Relaxed structures: Al0.25Ga0.75As/Al0.1875Ga0.8125As0.75P0.25 on GaAs(001)

Each layer is strained to the substrate's lattice, and an alloy is one quasirandom cell.

A superlattice of the two layers (Al12As42Ga36P6), relaxed in r2SCAN:
96
Lattice="7.9917 0 0 0 7.9917 0 0 0 33.6256" pbc="T T T"
Al 0.004 0.008 0.741
Ga 3.997 0.041 0.706
Ga 4.007 3.954 0.689
Ga 7.983 3.993 0.717
As 2.007 0.008 2.136
As 5.988 0.008 2.135
As 2.007 3.988 2.113
As 5.988 3.987 2.131
Al 2.001 2.002 3.542
Al 2.01 5.989 3.527
Ga 5.983 5.993 3.541
Ga 5.992 1.998 3.557
As 0.004 5.992 4.938
As 0.005 1.999 4.958
As 3.992 2 4.962
As 3.993 5.99 4.958
Ga 3.999 3.998 6.374
Ga 7.989 4 6.367
Ga 3.998 7.989 6.372
Ga 7.99 7.986 6.365
As 1.996 0 7.784
As 1.998 3.995 7.783
As 5.994 3.996 7.785
As 5.995 7.99 7.786
Al 1.995 1.999 9.197
Ga 5.994 2 9.202
Ga 1.997 5.992 9.194
Ga 5.994 5.99 9.2
As 0.002 1.997 10.613
As 3.993 1.999 10.612
As 0 5.995 10.613
As 3.995 5.992 10.612
Al 7.99 0 12.023
Ga 0.001 3.997 12.027
Ga 3.995 3.997 12.032
Ga 4 7.99 12.027
As 5.996 3.998 13.443
As 1.994 7.99 13.436
As 5.997 7.988 13.441
As 1.996 3.997 13.458
Al 1.998 1.986 14.855
Ga 5.993 1.997 14.855
Al 1.994 6.006 14.861
Ga 5.997 5.994 14.863
As 3.997 1.991 16.264
As 7.989 1.988 16.268
As 3.997 6.002 16.264
As 7.99 6.005 16.287
Ga 7.948 0.009 17.716
Ga -0.001 3.989 17.676
Ga 3.997 3.999 17.661
Ga 4.04 7.99 17.692
As 2.009 0.012 19.085
P 5.983 0.011 19.066
As 2.007 3.983 19.089
As 5.985 3.986 19.07
Ga 5.989 6.04 20.406
Al 2.048 1.994 20.522
Al 5.948 1.954 20.451
Ga 2.001 5.996 20.476
As 7.969 1.989 21.839
As 7.965 6.003 21.845
P 4.024 1.99 21.853
As 4.022 6 21.85
Ga 4.046 0.04 23.227
Ga 4.052 3.955 23.219
Ga 7.934 3.994 23.242
Ga 7.941 0.002 23.26
As 2.004 0.009 24.599
P 5.987 0.006 24.603
As 2.001 3.989 24.597
P 5.989 3.989 24.6
Ga 5.994 1.999 25.927
Ga 5.988 5.993 25.916
Al 1.996 1.993 26.01
Ga 2.003 6.001 25.995
As 4.02 1.992 27.372
As 7.967 1.99 27.375
As 4.02 6 27.369
As 7.967 6.002 27.373
Ga 7.934 0.004 28.81
Ga 4.011 4 28.764
Ga 7.976 3.993 28.774
Ga 4.052 7.988 28.793
As 2.006 0.011 30.161
P 5.984 0.009 30.184
As 2.006 3.984 30.165
As 5.986 3.989 30.192
Ga 1.999 5.995 31.549
Ga 5.992 6.041 31.528
Al 2.047 1.995 31.597
Al 5.947 1.954 31.57
P 4.004 1.988 32.95
As 7.986 1.987 32.94
As 4.002 6.002 32.949
As 7.986 6.007 32.951
